Relaxed point defects in Ti (P63/mmc)

Each is one defect in a periodic cell, named by the atoms that it adds and removes. Nearby atoms may have rearranged, and its site needn't be the most stable one. Unless it was free, the lattice is the bulk crystal's, which may come from another functional.

Al in place of one Ti atom (AlTi47), relaxed in r2SCAN:
48
Lattice="0 0 9.2752 8.8066 5.0845 0 -8.8066 5.0845 0" pbc="T T T"
Ti -2.902 1.721 1.159
Al 0 1.695 1.159
Ti 2.902 1.721 1.159
Ti -4.421 4.247 1.159
Ti -1.474 4.195 1.159
Ti 1.474 4.195 1.159
Ti 4.421 4.247 1.159
Ti -2.936 6.779 1.159
Ti 0 6.759 1.159
Ti 2.936 6.779 1.159
Ti -1.428 9.337 1.159
Ti 1.428 9.337 1.159
Ti -1.443 0.862 3.473
Ti 1.443 0.862 3.473
Ti -5.891 3.401 3.477
Ti -2.964 3.406 3.494
Ti 0 3.361 3.473
Ti 2.964 3.406 3.494
Ti 5.891 3.401 3.477
Ti -4.423 5.944 3.477
Ti -1.468 5.909 3.477
Ti 1.468 5.909 3.477
Ti 4.423 5.944 3.477
Ti 0 8.441 3.494
Ti -2.922 1.693 5.797
Ti 0 1.695 5.797
Ti 2.922 1.693 5.797
Ti -7.344 4.249 5.797
Ti -4.417 4.245 5.797
Ti -1.46 4.226 5.797
Ti 1.46 4.226 5.797
Ti 4.417 4.245 5.797
Ti 7.344 4.249 5.797
Ti -2.936 6.779 5.797
Ti 0 6.764 5.797
Ti 2.936 6.779 5.797
Ti -1.443 0.862 8.121
Ti 1.443 0.862 8.121
Ti -5.891 3.401 8.117
Ti -2.964 3.406 8.101
Ti 0 3.361 8.121
Ti 2.964 3.406 8.101
Ti 5.891 3.401 8.117
Ti -4.423 5.944 8.117
Ti -1.468 5.909 8.117
Ti 1.468 5.909 8.117
Ti 4.423 5.944 8.117
Ti 0 8.441 8.101
